Relaxed surfaces of Pu2Ni3Al (R-3m)

Miller indices refer to the conventional cell with roughly a = 5.3 Å, c = 11.8 Å. A slab's termination, or an adsorbate's site, needn't be the most stable one. Unless it was free, the lattice is the bulk crystal's, which may come from another functional.

A (01-12) slab (4 Al, 12 Ni and 8 Pu atoms), relaxed in RPBE:
24
Lattice="5.09 0 0 0 10.5657 0 0 0 22.5643" pbc="T T F"
Al 4.727 0 7.732
Ni 2.202 0 7.953
Pu 3.099 2.715 8.389
Pu 3.099 7.85 8.389
Ni 0.62 1.372 9.496
Ni 0.62 9.193 9.496
Ni 0.56 3.985 9.559
Ni 0.56 6.581 9.559
Pu 3.103 5.283 10.304
Pu 3.157 0 10.434
Al 1.749 2.641 11.282
Ni 4.294 2.641 11.282
Al 1.749 7.924 11.282
Ni 4.294 7.924 11.282
Pu 0.342 5.283 12.13
Pu 0.396 0 12.261
Ni 2.939 1.298 13.005
Ni 2.939 9.268 13.005
Ni 2.879 3.91 13.068
Ni 2.879 6.655 13.068
Pu 0.4 2.568 14.175
Pu 0.4 7.998 14.175
Ni 1.297 5.283 14.611
Al 3.862 5.283 14.832

A (01-12) slab with Cl added as an adsorbate (4 Al, 1 Cl, 12 Ni and 8 Pu atoms, net moment 0.2 μB), relaxed in RPBE with the first 14 atoms held:
25
Lattice="5.09 0 0 0 10.5657 0 0 0 22.5643" pbc="T T F"
Al 4.727 0 6.482
Ni 2.202 0 6.703
Pu 3.099 2.715 7.139
Pu 3.099 7.85 7.139
Ni 0.62 1.372 8.246
Ni 0.62 9.193 8.246
Ni 0.56 3.985 8.309
Ni 0.56 6.581 8.309
Pu 3.103 5.283 9.054
Pu 3.157 0 9.184
Al 1.749 2.641 10.032
Ni 4.294 2.641 10.032
Al 1.749 7.924 10.032
Ni 4.294 7.924 10.032
Pu 0.365 5.283 10.907
Pu 0.393 0 11.056
Ni 2.935 1.308 11.694
Ni 2.935 9.258 11.695
Ni 2.903 3.904 11.822
Ni 2.904 6.662 11.822
Pu 0.46 2.506 13.039
Pu 0.46 8.059 13.039
Ni 1.328 5.283 13.375
Al 3.891 5.283 13.577
Cl 0.278 0 14.432

A (01-12) slab with OH added as an adsorbate (4 Al, 1 H, 12 Ni, 1 O and 8 Pu atoms, net moment 0.3 μB), relaxed in RPBE with the first 14 atoms held:
26
Lattice="5.09 0 0 0 10.5657 0 0 0 22.5643" pbc="T T F"
Al 4.727 0 6.482
Ni 2.202 0 6.703
Pu 3.099 2.715 7.139
Pu 3.099 7.85 7.139
Ni 0.62 1.372 8.246
Ni 0.62 9.193 8.246
Ni 0.56 3.985 8.309
Ni 0.56 6.581 8.309
Pu 3.103 5.283 9.054
Pu 3.157 0 9.184
Al 1.749 2.641 10.032
Ni 4.294 2.641 10.032
Al 1.749 7.924 10.032
Ni 4.294 7.924 10.032
Pu 0.359 5.271 10.907
Pu 0.396 0.009 10.98
Ni 2.949 1.293 11.719
Ni 2.935 9.279 11.728
Ni 2.905 3.924 11.817
Ni 2.893 6.68 11.815
Pu 0.4 8.065 12.947
Pu 0.461 2.544 13.147
Ni 1.31 5.381 13.37
Al 3.872 5.317 13.575
O 0.219 1.458 14.953
H 4.617 1.238 15.596
